Relaxed structures from a DFT study of interstitial F at the coincidence interface of B20 CoSi(001) with Ta-terminated WC-type TaN(0001)

They can include metastable forms and reference structures, such as a clean host or a free molecule. Learned potentials proposed many of the starting structures, and made any amorphous part.

A periodic cell (Co80FN63Si80Ta84), relaxed in r2SCAN with the first 74 atoms held:
308
Lattice="8.7644 0 0 -4.3822 17.5288 0 -0.3116 -1.0505 22.454" pbc="T T T"
Co 3.882 3.992 0.503
Co -0.502 4.121 0.508
Co 3.947 8.681 0.545
Co -0.561 8.758 0.528
Si 7.466 1.862 0.631
Si 3.067 6.29 0.577
Si -1.336 6.476 0.585
Si 2.982 1.716 0.663
Si 3.086 10.933 0.671
Si -1.466 11.014 0.71
Co -0.606 13.179 0.732
Co -0.593 17.106 0.742
Co 4.016 17.264 0.721
Co 4.055 13.082 0.756
Si 3.081 15.164 0.82
Si 1.692 13.062 0.906
Si -1.637 15.138 0.925
Si 1.684 17.248 0.906
Si 1.688 8.6 0.998
Si 1.69 4.043 1.128
Si 6.053 4.155 1.085
Co 0.833 6.434 1.306
Co 5.19 6.435 1.349
Si 6.054 8.641 1.275
Co 0.816 10.894 1.315
Co 5.2 1.917 1.366
Co 0.803 1.946 1.489
Co 0.853 15.151 1.524
Si -2.711 17.23 1.525
Co 5.17 10.843 1.577
Si -2.705 12.961 1.594
Co -3.662 15.147 1.78
N -0.018 4.941 19.437
N -0.019 -0.039 19.543
N 2.909 -0.026 19.532
N 5.828 0.007 19.532
N 7.292 2.448 19.5
N 1.429 2.474 19.473
N 4.379 2.505 19.486
N 2.913 4.954 19.464
N 5.825 4.983 19.461
N -1.473 7.415 19.494
N 1.437 7.44 19.463
N 4.38 7.473 19.518
N 0.001 9.927 19.483
N 2.921 9.933 19.542
N -2.922 9.959 19.544
N -1.463 12.439 19.6
N 1.44 12.474 19.552
N 4.381 12.469 19.633
N -2.93 14.991 19.624
N 0.008 15.025 19.561
N 2.909 14.967 19.618
Ta -1.467 4.138 20.834
Ta 2.89 1.722 20.862
Ta 2.886 6.648 20.875
Ta -1.422 9.074 20.869
Ta 4.372 -0.806 21.004
Ta 7.263 -0.847 20.96
Ta 0.023 1.628 21.005
Ta 5.803 1.726 21.044
Ta 1.437 4.118 21.017
Ta 4.364 4.226 20.956
Ta 0.008 6.552 20.969
Ta 5.821 6.644 21.05
Ta 1.441 9.048 21.025
Ta 4.381 9.159 21.033
Ta 0.008 11.543 21.02
Ta 2.894 11.606 20.99
Ta -1.439 14.159 20.99
Ta 1.46 -0.855 21.132
Ta 1.414 14.095 21.057
Ta -2.907 11.592 21.153
Ta 4.412 14.145 21.185
Co -1.419 5.436 2.612
Co 2.976 5.399 2.642
Co 7.32 0.984 2.722
Si 3.868 3.235 2.721
Si -0.552 3.271 2.721
Si -0.508 7.726 2.709
Si 3.843 7.703 2.717
Co 2.934 9.838 2.704
Co -1.4 9.888 2.747
Co 3.007 1.006 2.815
Si -0.481 12.095 2.87
Si 3.811 12.073 2.912
Co 2.925 14.153 2.878
Si -0.501 16.381 2.939
Co -1.4 14.203 2.981
Si 3.779 16.428 2.959
Si 0.828 5.481 3.449
Si 5.219 5.478 3.471
Si 0.824 9.889 3.532
Si 5.222 1.041 3.572
Si 0.808 1.063 3.622
Co 1.719 3.214 3.579
Co 6.09 3.209 3.561
Co 1.707 7.646 3.574
Co 6.098 7.647 3.573
Si 5.211 9.873 3.628
Si 0.832 14.21 3.708
Co -2.668 11.998 3.786
Co 1.693 11.991 3.781
Si -3.575 14.22 3.819
Co 1.693 16.337 3.794
Co -2.673 16.356 3.818
Co -0.511 4.164 4.813
Co 3.898 4.156 4.82
Si 7.373 1.9 4.943
Si -1.371 6.312 4.868
Si 3.013 6.305 4.862
Co 3.885 8.54 4.892
Co -0.503 8.557 4.881
Co 3.896 -0.236 5.029
Si 3.003 1.903 4.962
Si 3.006 10.662 5.045
Co 3.868 17.291 5.028
Si -1.356 10.676 5.056
Co -0.493 12.902 5.084
Co 3.871 12.891 5.08
Si 2.994 15.036 5.141
Si -1.37 15.049 5.159
Si 1.62 4.121 5.647
Si 6.022 4.099 5.68
Co 0.749 6.364 5.715
Co 5.154 6.364 5.738
Si 1.632 8.493 5.744
Co 0.739 1.948 5.787
Co 5.165 1.942 5.805
Si 6.035 8.487 5.775
Co 0.757 10.708 5.92
Co 5.142 10.717 5.929
Si 1.638 12.837 5.94
Si -2.774 17.241 5.887
Si 1.632 17.221 5.886
Si -2.743 12.845 5.951
Co -3.634 15.098 6.015
Co 0.767 15.082 5.997
Si 3.834 3.283 7.018
Co -1.45 5.418 6.98
Co 2.928 5.423 6.968
Co 2.934 1.041 7.107
Co 7.319 1.046 7.109
Si -0.596 3.278 7.096
Si 3.83 7.645 7.124
Si -0.577 7.636 7.174
Co -1.437 9.766 7.179
Co 2.932 9.765 7.157
Si -0.558 12.007 7.332
Si 3.821 12.005 7.345
Co -1.452 14.169 7.29
Co 2.938 14.162 7.279
Si -0.559 16.421 7.285
Si 3.807 16.436 7.345
Co 1.651 3.234 7.796
Si 0.728 5.462 7.806
Si 5.218 5.48 7.845
Co 6.085 3.214 7.943
Co 1.644 7.583 7.945
Si 0.739 1.131 7.983
Si 5.203 1.108 7.974
Co 6.087 7.563 8.035
Si 0.786 9.789 8.042
Si 5.209 9.819 8.041
Si -3.602 14.25 8.149
Si 0.811 14.222 8.133
Co -2.715 16.428 8.136
Co 1.678 11.926 8.168
Co -2.688 11.958 8.198
Co 1.699 16.379 8.165
Co 3.873 4.176 9.052
Co 3.846 -0.133 9.342
Si 2.963 1.995 9.264
Co -0.617 4.206 9.253
Si 2.974 6.266 9.271
Co 3.862 8.502 9.275
Co -0.539 8.479 9.414
Co 8.194 -0.081 9.481
Co -0.527 12.948 9.485
Co 3.835 12.939 9.517
Si -1.398 15.171 9.608
Si 1.708 4.23 9.726
Si 2.983 10.58 9.666
Si -1.383 10.687 9.745
Si 2.969 15.105 9.827
Si 7.33 2.083 9.911
Si -1.427 6.306 9.889
Si 5.954 4.224 9.983
Co 0.844 6.195 10.027
Co 5.016 2.107 10.091
Co 0.836 2.223 10.099
Co 5.003 6.316 10.071
Si 1.703 8.289 10.117
Si 5.95 -0.08 10.198
Si 1.649 0.025 10.154
Si 5.957 8.406 10.167
Si -2.765 12.979 10.248
Co 0.796 10.513 10.303
Co 5.167 10.65 10.297
Si 1.602 12.796 10.253
Co 0.723 15.174 10.307
Co -3.563 15.274 10.322
F 2.966 3.314 11.726
Ta 2.914 6.686 12.137
Ta 2.895 1.362 12.163
Ta 7.356 4.103 12.215
Ta 4.634 4.266 12.182
Ta -1.439 9.279 12.23
Ta 0 1.52 12.267
Ta 5.862 1.589 12.312
Ta 1.295 4.301 12.257
Ta -0.014 6.768 12.266
Ta 5.895 6.75 12.325
Ta 4.342 9.176 12.258
Ta 2.932 11.651 12.264
Ta 0.002 11.762 12.323
Ta 4.355 14.072 12.337
Ta -1.453 14.157 12.25
Ta 0.027 16.626 12.301
Ta 2.951 16.566 12.263
Ta 1.483 9.267 12.404
Ta -2.934 11.674 12.449
Ta 1.494 14.17 12.425
Ta -2.975 16.552 12.445
N 1.446 2.427 13.682
N 4.418 2.439 13.693
N 7.328 2.464 13.74
N -0.021 5.033 13.728
N 2.917 5.029 13.657
N 5.88 4.996 13.716
N 1.464 7.519 13.738
N 4.393 7.504 13.733
N -0.004 -0.094 13.824
N 2.914 -0.072 13.774
N 5.849 -0.085 13.77
N -1.451 7.552 13.759
N -0.012 10.041 13.784
N 2.941 10.007 13.802
N 5.838 9.985 13.781
N -1.459 12.509 13.829
N 1.459 12.479 13.821
N -2.925 14.921 13.829
N -0.007 14.98 13.798
N 2.94 14.958 13.842
N 4.386 12.467 13.86
Ta 2.924 1.629 15.131
Ta 1.464 4.137 15.121
Ta 4.381 4.137 15.106
Ta 7.31 4.14 15.146
Ta 2.924 6.652 15.129
Ta 0.003 1.623 15.173
Ta 5.846 1.624 15.173
Ta -0.001 6.666 15.163
Ta 5.849 6.657 15.17
Ta -1.461 9.166 15.192
Ta 1.461 9.158 15.216
Ta 4.385 9.151 15.201
Ta -0.001 11.662 15.239
Ta 2.922 11.654 15.241
Ta -1.46 14.149 15.245
Ta 0 16.647 15.213
Ta 2.921 16.644 15.224
Ta -2.92 11.652 15.27
Ta 1.461 14.147 15.264
Ta 4.382 14.14 15.273
Ta -2.921 16.636 15.253
N 2.919 -0.041 16.649
N 1.46 2.466 16.591
N 4.378 2.47 16.588
N 7.302 2.46 16.609
N 0.003 4.969 16.585
N 2.918 4.967 16.568
N 5.836 4.971 16.586
N -1.465 7.474 16.618
N 1.461 7.472 16.612
N 4.38 7.475 16.617
N -0.004 -0.048 16.668
N 5.839 -0.041 16.654
N -0.001 9.981 16.655
N 2.925 9.979 16.666
N 5.837 9.977 16.67
N -1.465 12.484 16.705
N 1.461 12.48 16.696
N 4.38 12.48 16.72
N -2.925 14.975 16.715
N -0.005 14.985 16.692
N 2.923 14.979 16.708
Ta 2.913 1.635 18.041
Ta -1.472 4.13 18.021
Ta 1.453 4.133 18.036
Ta 4.374 4.14 18.029
Ta -0.007 6.625 18.046
Ta 2.916 6.63 18.032
Ta -0.01 1.626 18.072
Ta 5.833 1.637 18.076
Ta 5.832 6.635 18.066
Ta -1.468 9.129 18.07
Ta 1.46 9.132 18.09
Ta 4.38 9.137 18.105
Ta -0.004 11.639 18.124
Ta 2.92 11.639 18.135
Ta 1.456 14.15 18.149
Ta -2.93 16.654 18.146
Ta -0.007 16.667 18.11
Ta 2.913 16.654 18.118
Ta -2.926 11.642 18.168
Ta -1.464 14.148 18.152
Ta 4.378 14.145 18.191

A periodic cell (Co80FN63Si80Ta84), relaxed in r2SCAN with the first 74 atoms held:
308
Lattice="8.7644 0 0 -4.3822 17.5288 0 -0.3116 -1.0505 22.454" pbc="T T T"
Co 3.882 3.992 0.503
Co -0.502 4.121 0.508
Co 3.947 8.681 0.545
Co -0.561 8.758 0.528
Si 7.466 1.862 0.631
Si 3.067 6.29 0.577
Si -1.336 6.476 0.585
Si 2.982 1.716 0.663
Si 3.086 10.933 0.671
Si -1.466 11.014 0.71
Co -0.606 13.179 0.732
Co -0.593 17.106 0.742
Co 4.016 17.264 0.721
Co 4.055 13.082 0.756
Si 3.081 15.164 0.82
Si 1.692 13.062 0.906
Si -1.637 15.138 0.925
Si 1.684 17.248 0.906
Si 1.688 8.6 0.998
Si 1.69 4.043 1.128
Si 6.053 4.155 1.085
Co 0.833 6.434 1.306
Co 5.19 6.435 1.349
Si 6.054 8.641 1.275
Co 0.816 10.894 1.315
Co 5.2 1.917 1.366
Co 0.803 1.946 1.489
Co 0.853 15.151 1.524
Si -2.711 17.23 1.525
Co 5.17 10.843 1.577
Si -2.705 12.961 1.594
Co -3.662 15.147 1.78
N -0.018 4.941 19.437
N -0.019 -0.039 19.543
N 2.909 -0.026 19.532
N 5.828 0.007 19.532
N 7.292 2.448 19.5
N 1.429 2.474 19.473
N 4.379 2.505 19.486
N 2.913 4.954 19.464
N 5.825 4.983 19.461
N -1.473 7.415 19.494
N 1.437 7.44 19.463
N 4.38 7.473 19.518
N 0.001 9.927 19.483
N 2.921 9.933 19.542
N -2.922 9.959 19.544
N -1.463 12.439 19.6
N 1.44 12.474 19.552
N 4.381 12.469 19.633
N -2.93 14.991 19.624
N 0.008 15.025 19.561
N 2.909 14.967 19.618
Ta -1.467 4.138 20.834
Ta 2.89 1.722 20.862
Ta 2.886 6.648 20.875
Ta -1.422 9.074 20.869
Ta 4.372 -0.806 21.004
Ta 7.263 -0.847 20.96
Ta 0.023 1.628 21.005
Ta 5.803 1.726 21.044
Ta 1.437 4.118 21.017
Ta 4.364 4.226 20.956
Ta 0.008 6.552 20.969
Ta 5.821 6.644 21.05
Ta 1.441 9.048 21.025
Ta 4.381 9.159 21.033
Ta 0.008 11.543 21.02
Ta 2.894 11.606 20.99
Ta -1.439 14.159 20.99
Ta 1.46 -0.855 21.132
Ta 1.414 14.095 21.057
Ta -2.907 11.592 21.153
Ta 4.412 14.145 21.185
Co -1.409 5.439 2.614
Co 2.984 5.401 2.644
Co 7.331 1 2.729
Si 3.878 3.244 2.729
Si -0.54 3.28 2.729
Si -0.503 7.728 2.694
Si 3.845 7.707 2.71
Co 2.94 9.847 2.7
Co -1.399 9.899 2.734
Co 3.013 1.018 2.818
Si -0.473 12.12 2.854
Si 3.815 12.088 2.905
Co 2.93 14.17 2.88
Si -0.493 16.399 2.94
Co -1.398 14.22 2.977
Si 3.79 16.445 2.959
Si 0.839 5.488 3.456
Si 5.232 5.483 3.472
Si 0.836 9.91 3.512
Si 0.82 1.087 3.632
Si 5.234 1.065 3.578
Co 1.727 3.229 3.595
Co 6.103 3.224 3.573
Co 1.715 7.649 3.572
Co 6.106 7.648 3.559
Si 5.211 9.89 3.619
Si 0.838 14.241 3.705
Co -2.676 12.03 3.77
Co 1.697 12.021 3.761
Si -3.567 14.247 3.82
Co -2.668 16.383 3.82
Co 1.702 16.367 3.792
Co -0.489 4.18 4.832
Co 3.923 4.174 4.835
Co -0.471 8.568 4.833
Si -1.343 6.329 4.873
Si 3.027 6.315 4.859
Co 3.88 8.554 4.873
Co 3.91 -0.206 5.031
Co 8.268 -0.206 5.031
Si 3.025 1.928 4.97
Si 7.399 1.93 4.96
Si -1.325 10.721 4.964
Si 3.005 10.687 5.028
Co -0.487 12.934 5.065
Co 3.878 12.917 5.067
Si 3.006 15.07 5.131
Si -1.361 15.082 5.153
Si 1.639 4.136 5.68
Si 6.058 4.121 5.702
Co 0.776 6.371 5.728
Co 5.181 6.382 5.743
Si 1.635 8.511 5.741
Si 6.028 8.5 5.717
Co 0.766 1.99 5.817
Co 5.19 1.974 5.817
Si 6.033 -0.267 5.888
Si 1.626 -0.248 5.894
Co 0.77 10.753 5.88
Co 5.129 10.758 5.913
Si -2.732 12.873 5.947
Si 1.641 12.877 5.92
Co -3.625 15.141 6.007
Co 0.777 15.129 5.985
Si 3.857 3.302 7.033
Co -1.393 5.442 7
Co 2.956 5.443 6.968
Co -1.417 9.782 6.961
Co 2.951 1.081 7.125
Co 7.349 1.083 7.123
Si -0.529 7.696 7.149
Si 3.824 7.679 7.072
Co 2.894 9.809 7.144
Si -0.543 3.317 7.152
Si -0.564 12.04 7.33
Si 3.815 12.031 7.328
Co -1.447 14.22 7.278
Co 2.94 14.205 7.256
Si -0.55 16.463 7.286
Si 3.826 16.479 7.353
Si 5.256 5.507 7.834
Co 1.694 3.286 7.884
Si 0.792 5.488 7.876
Si 0.767 1.182 8.018
Si 5.229 1.155 7.988
Co 6.136 3.241 7.98
Co 1.637 7.634 7.974
Co 6.177 7.559 8.026
Si 0.73 9.798 8.019
Si 5.335 9.835 8.016
Co 1.632 11.987 8.134
Si -3.6 14.291 8.124
Si 0.823 14.283 8.116
Co -2.708 16.474 8.147
Co -2.67 12.017 8.203
Co 1.715 16.43 8.168
Co 3.952 4.205 9.05
Co 3.902 8.572 9.094
Si 2.978 6.336 9.21
Co 3.872 -0.087 9.345
Si 3.003 2.037 9.309
Co -0.543 4.225 9.328
Co -1.28 9.347 9.28
Co 8.223 -0.037 9.518
Si 2.931 10.607 9.536
Co 3.789 12.989 9.459
Co -0.538 13.109 9.509
Si -1.405 15.256 9.637
Si -1.403 6.331 9.847
Si 2.958 15.159 9.821
Si 7.367 2.117 9.916
Si 1.95 4.229 9.922
Si 5.985 4.263 10.03
Si 0.437 8.289 10.046
Co 5.033 2.163 10.126
Co 0.907 6.168 10.113
Co 4.972 6.307 10.075
Si 5.971 -0.043 10.205
Si 1.695 0.076 10.176
Co 0.896 2.264 10.157
Si 5.804 8.352 10.233
Co 5.117 10.618 10.238
Si 1.605 12.842 10.232
Co 0.746 10.546 10.265
Si -1.449 11.228 10.284
Si -2.905 13.104 10.259
Co 0.733 15.23 10.322
Co -3.587 15.324 10.323
F 2.913 8.284 11.348
Ta 4.376 4.085 12.142
Ta 2.904 1.565 12.164
Ta 7.335 4.033 12.239
Ta 2.915 6.368 12.153
Ta -1.446 9.241 12.203
Ta 2.934 11.639 12.223
Ta -1.447 14.187 12.243
Ta -0.021 1.497 12.28
Ta 5.856 1.573 12.336
Ta 1.392 4.077 12.315
Ta -0.028 6.62 12.293
Ta 5.88 6.621 12.291
Ta 1.388 9.277 12.344
Ta 4.464 9.254 12.348
Ta 4.35 14.091 12.346
Ta 2.933 16.568 12.281
Ta -0.006 16.677 12.294
Ta 0.043 11.794 12.37
Ta 1.49 14.184 12.424
Ta -2.96 16.59 12.449
Ta -2.932 11.719 12.466
N 1.448 2.391 13.722
N 4.37 2.427 13.695
N 2.914 4.923 13.704
N 5.84 4.924 13.685
N -0.024 4.964 13.747
N -1.465 7.515 13.722
N 1.459 7.465 13.687
N 4.381 7.454 13.695
N -0.009 -0.102 13.834
N 2.91 -0.063 13.78
N 5.835 -0.09 13.781
N 7.312 2.429 13.761
N -0.003 10.019 13.773
N 2.932 9.994 13.771
N 5.85 9.983 13.794
N -1.451 12.508 13.831
N 1.474 12.485 13.839
N -2.927 14.932 13.825
N -0.01 14.991 13.793
N 4.378 12.472 13.862
N 2.933 14.959 13.851
Ta 4.376 4.109 15.123
Ta 2.918 6.624 15.122
Ta -0.009 1.603 15.193
Ta 2.914 1.61 15.156
Ta 5.834 1.607 15.188
Ta 1.45 4.107 15.155
Ta 7.294 4.114 15.151
Ta -0.007 6.634 15.156
Ta 5.836 6.626 15.15
Ta -1.46 9.144 15.184
Ta 1.461 9.134 15.186
Ta 4.382 9.128 15.197
Ta 2.922 11.642 15.233
Ta 0.001 11.652 15.246
Ta -1.46 14.148 15.244
Ta -0.008 16.644 15.217
Ta 2.914 16.636 15.233
Ta -2.917 11.646 15.273
Ta 1.459 14.144 15.268
Ta 4.38 14.136 15.274
Ta -2.925 16.631 15.258
N 7.294 2.446 16.621
N 1.451 2.45 16.613
N 4.373 2.456 16.605
N -0.006 4.954 16.593
N 2.913 4.954 16.579
N 5.829 4.958 16.587
N -1.471 7.459 16.605
N 1.458 7.46 16.596
N 4.376 7.459 16.605
N 0.001 9.964 16.644
N -0.008 -0.058 16.677
N 2.914 -0.051 16.66
N 5.834 -0.05 16.662
N 2.921 9.966 16.652
N 5.838 9.966 16.663
N -1.464 12.477 16.705
N 1.462 12.472 16.694
N 4.379 12.472 16.716
N -2.927 14.969 16.717
N -0.008 14.98 16.693
N 2.921 14.971 16.711
Ta -1.476 4.125 18.025
Ta 1.45 4.127 18.047
Ta 4.371 4.135 18.036
Ta -0.01 6.62 18.043
Ta 2.913 6.625 18.03
Ta -0.014 1.62 18.081
Ta 2.91 1.628 18.051
Ta 5.83 1.631 18.083
Ta 5.83 6.629 18.061
Ta -1.468 9.122 18.066
Ta 1.459 9.125 18.082
Ta 4.378 9.131 18.101
Ta -0.003 11.632 18.123
Ta 2.92 11.633 18.132
Ta 2.911 16.648 18.122
Ta -0.009 16.661 18.114
Ta -2.927 11.637 18.168
Ta -1.464 14.143 18.152
Ta 1.455 14.145 18.15
Ta 4.378 14.14 18.192
Ta -2.932 16.649 18.15

A periodic cell (Co80FN63Si80Ta84), relaxed in r2SCAN with the first 74 atoms held:
308
Lattice="8.7644 0 0 -4.3822 17.5288 0 -0.3116 -1.0505 22.454" pbc="T T T"
Co 3.882 3.992 0.503
Co -0.502 4.121 0.508
Co 3.947 8.681 0.545
Co -0.561 8.758 0.528
Si 7.466 1.862 0.631
Si 3.067 6.29 0.577
Si -1.336 6.476 0.585
Si 2.982 1.716 0.663
Si 3.086 10.933 0.671
Si -1.466 11.014 0.71
Co -0.606 13.179 0.732
Co -0.593 17.106 0.742
Co 4.016 17.264 0.721
Co 4.055 13.082 0.756
Si 3.081 15.164 0.82
Si 1.692 13.062 0.906
Si -1.637 15.138 0.925
Si 1.684 17.248 0.906
Si 1.688 8.6 0.998
Si 1.69 4.043 1.128
Si 6.053 4.155 1.085
Co 0.833 6.434 1.306
Co 5.19 6.435 1.349
Si 6.054 8.641 1.275
Co 0.816 10.894 1.315
Co 5.2 1.917 1.366
Co 0.803 1.946 1.489
Co 0.853 15.151 1.524
Si -2.711 17.23 1.525
Co 5.17 10.843 1.577
Si -2.705 12.961 1.594
Co -3.662 15.147 1.78
N -0.018 4.941 19.437
N -0.019 -0.039 19.543
N 2.909 -0.026 19.532
N 5.828 0.007 19.532
N 7.292 2.448 19.5
N 1.429 2.474 19.473
N 4.379 2.505 19.486
N 2.913 4.954 19.464
N 5.825 4.983 19.461
N -1.473 7.415 19.494
N 1.437 7.44 19.463
N 4.38 7.473 19.518
N 0.001 9.927 19.483
N 2.921 9.933 19.542
N -2.922 9.959 19.544
N -1.463 12.439 19.6
N 1.44 12.474 19.552
N 4.381 12.469 19.633
N -2.93 14.991 19.624
N 0.008 15.025 19.561
N 2.909 14.967 19.618
Ta -1.467 4.138 20.834
Ta 2.89 1.722 20.862
Ta 2.886 6.648 20.875
Ta -1.422 9.074 20.869
Ta 4.372 -0.806 21.004
Ta 7.263 -0.847 20.96
Ta 0.023 1.628 21.005
Ta 5.803 1.726 21.044
Ta 1.437 4.118 21.017
Ta 4.364 4.226 20.956
Ta 0.008 6.552 20.969
Ta 5.821 6.644 21.05
Ta 1.441 9.048 21.025
Ta 4.381 9.159 21.033
Ta 0.008 11.543 21.02
Ta 2.894 11.606 20.99
Ta -1.439 14.159 20.99
Ta 1.46 -0.855 21.132
Ta 1.414 14.095 21.057
Ta -2.907 11.592 21.153
Ta 4.412 14.145 21.185
Co -1.409 5.436 2.61
Co 2.985 5.398 2.64
Co 7.332 1.002 2.734
Si 3.878 3.241 2.73
Si -0.54 3.278 2.731
Si -0.503 7.734 2.695
Si 3.851 7.711 2.702
Co -1.396 9.904 2.736
Co 2.94 9.854 2.696
Co 3.013 1.018 2.822
Si -0.475 12.121 2.859
Si 3.82 12.099 2.901
Co 2.932 14.178 2.882
Si -0.491 16.403 2.945
Co -1.396 14.225 2.98
Si 3.793 16.449 2.966
Si 0.839 5.485 3.448
Si 5.23 5.482 3.466
Co 1.716 7.657 3.548
Si 0.83 9.917 3.509
Si 0.821 1.091 3.639
Si 5.234 1.067 3.585
Co 1.728 3.226 3.597
Co 6.102 3.222 3.576
Co 6.11 7.656 3.557
Si 5.223 9.897 3.614
Si 0.84 14.25 3.708
Co -2.664 12.035 3.775
Co 1.698 12.034 3.755
Si -3.563 14.258 3.823
Co -2.666 16.391 3.829
Co 1.703 16.374 3.805
Co -0.491 4.178 4.83
Co 3.921 4.171 4.835
Si 3.023 6.316 4.841
Co -0.5 8.579 4.846
Si -1.355 6.321 4.857
Co 3.895 8.564 4.851
Co 3.912 -0.199 5.044
Co 8.271 -0.197 5.044
Si 3.025 1.933 4.981
Si 7.4 1.935 4.974
Si -1.347 10.714 5.015
Si 3.019 10.702 4.998
Co -0.487 12.946 5.069
Co 3.879 12.933 5.065
Si 3.01 15.084 5.145
Si -1.356 15.094 5.161
Si 1.636 4.142 5.681
Si 6.054 4.122 5.701
Co 0.761 6.369 5.695
Co 5.179 6.379 5.71
Si 1.641 8.533 5.673
Si 6.046 8.522 5.732
Co 0.769 2.001 5.836
Co 5.188 1.982 5.83
Si 6.038 -0.256 5.906
Si 1.632 -0.235 5.908
Co 0.764 10.766 5.853
Co 5.153 10.768 5.887
Si -2.729 12.897 5.941
Si 1.65 12.894 5.916
Co 0.779 15.136 5.999
Co -3.619 15.151 6.02
Co -1.405 5.45 6.994
Co 2.963 5.452 6.956
Si 3.855 7.693 7.025
Co 2.955 1.101 7.149
Co 7.356 1.098 7.148
Si 3.857 3.316 7.053
Si -0.576 7.673 7.105
Co -1.432 9.821 7.116
Co 2.925 9.832 7.088
Si -0.541 3.333 7.174
Si -0.552 12.069 7.305
Si 3.833 12.062 7.311
Co -1.438 14.227 7.293
Co 2.951 14.217 7.273
Si -0.54 16.476 7.302
Si 3.836 16.491 7.371
Si 5.253 5.522 7.821
Co 1.659 7.618 7.794
Co 1.694 3.326 7.912
Si 0.781 5.506 7.857
Si 0.754 9.872 7.928
Si 0.778 1.205 8.04
Si 5.234 1.175 8.006
Co 6.137 3.27 8.002
Co 6.102 7.602 7.985
Si 5.246 9.892 7.99
Co 1.676 11.99 8.125
Si 0.825 14.275 8.134
Co -2.674 12.015 8.184
Si -3.585 14.3 8.151
Co 1.724 16.433 8.187
Co -2.696 16.486 8.162
Co 3.941 4.252 9.069
Co 3.886 8.565 9.097
Si 3.005 6.379 9.175
Si 3.011 2.084 9.347
Co -0.593 8.57 9.322
Co 3.884 -0.07 9.36
Co -0.515 4.299 9.371
Co 8.244 -0.023 9.547
Co -0.514 12.989 9.486
Co 3.844 12.98 9.493
Si 3.009 10.656 9.557
Si -1.383 15.216 9.622
Si -1.387 10.746 9.734
Si 1.633 8.502 9.768
Si 2.983 15.142 9.833
Si 7.38 2.151 9.902
Si 1.913 4.345 9.934
Si -1.391 6.396 9.86
Si 5.991 4.331 10.032
Co 5.053 2.2 10.139
Co 0.928 6.391 10.091
Co 4.99 6.381 10.063
Si 5.934 8.441 10.134
Si 5.981 -0.036 10.213
Si 1.712 0.086 10.182
Co 0.909 2.311 10.178
Co 0.824 10.544 10.243
Si 1.617 12.821 10.238
Co 5.16 10.658 10.275
Si -2.768 12.996 10.255
Co 0.737 15.214 10.316
Co -3.548 15.298 10.329
F 2.954 8.285 11.63
Ta 4.387 4.067 12.141
Ta 2.9 6.31 12.14
Ta 2.906 1.558 12.171
Ta 7.32 4.028 12.24
Ta -1.454 9.252 12.226
Ta 2.926 11.645 12.241
Ta -0.027 1.49 12.279
Ta 5.856 1.565 12.341
Ta 1.364 4.054 12.318
Ta -0.044 6.623 12.282
Ta 5.874 6.63 12.277
Ta 4.548 9.274 12.339
Ta 0.007 11.778 12.31
Ta 4.353 14.087 12.33
Ta -1.451 14.176 12.25
Ta 2.933 16.56 12.283
Ta -0.006 16.668 12.293
Ta 1.316 9.268 12.368
Ta 1.491 14.176 12.42
Ta -2.96 16.585 12.445
Ta -2.917 11.726 12.468
N 1.445 2.385 13.724
N 4.368 2.421 13.698
N 2.904 4.91 13.7
N 5.834 4.922 13.682
N -0.033 4.956 13.749
N 1.443 7.447 13.704
N 4.398 7.443 13.706
N -1.473 7.502 13.734
N -0.011 -0.106 13.833
N 2.91 -0.07 13.78
N 5.834 -0.097 13.782
N 7.306 2.42 13.763
N -0.011 10.02 13.781
N 2.924 9.99 13.76
N 5.858 9.991 13.813
N -1.449 12.513 13.837
N 1.454 12.473 13.814
N -2.928 14.93 13.822
N -0.008 14.986 13.791
N 2.934 14.952 13.847
N 4.384 12.467 13.857
Ta 4.373 4.104 15.122
Ta 2.917 6.619 15.117
Ta -0.011 1.598 15.193
Ta 2.912 1.605 15.158
Ta 5.832 1.601 15.19
Ta 1.446 4.102 15.157
Ta 7.29 4.109 15.151
Ta -0.01 6.629 15.155
Ta 5.833 6.622 15.15
Ta -1.462 9.139 15.192
Ta 1.461 9.129 15.19
Ta 4.377 9.124 15.193
Ta 2.918 11.637 15.226
Ta -0.002 11.65 15.237
Ta -1.46 14.146 15.244
Ta -0.008 16.639 15.217
Ta 2.914 16.63 15.233
Ta -2.917 11.645 15.277
Ta 1.457 14.137 15.262
Ta 4.379 14.131 15.271
Ta -2.926 16.627 15.256
N 1.449 2.446 16.614
N 7.292 2.443 16.621
N 4.371 2.453 16.605
N -0.009 4.951 16.594
N 2.911 4.95 16.579
N 5.827 4.955 16.587
N -1.472 7.456 16.608
N 1.457 7.455 16.596
N 4.373 7.456 16.603
N 0 9.964 16.644
N 2.92 9.963 16.649
N -0.009 -0.062 16.677
N 2.913 -0.055 16.66
N 5.834 -0.054 16.662
N 5.836 9.964 16.665
N -1.464 12.475 16.705
N 1.46 12.468 16.689
N 4.377 12.47 16.715
N -2.928 14.966 16.716
N -0.007 14.977 16.693
N 2.92 14.967 16.709
Ta -1.478 4.123 18.025
Ta 1.449 4.126 18.047
Ta 4.37 4.133 18.035
Ta -0.01 6.618 18.043
Ta 2.913 6.623 18.028
Ta -0.015 1.618 18.081
Ta 2.91 1.626 18.051
Ta 5.829 1.629 18.083
Ta 5.829 6.628 18.061
Ta -1.469 9.121 18.067
Ta 1.458 9.124 18.082
Ta 4.378 9.13 18.099
Ta -0.003 11.631 18.121
Ta 2.919 11.631 18.13
Ta 1.455 14.143 18.148
Ta -2.933 16.647 18.15
Ta 2.91 16.646 18.122
Ta -0.009 16.659 18.114
Ta -2.927 11.636 18.168
Ta -1.464 14.142 18.152
Ta 4.377 14.139 18.19
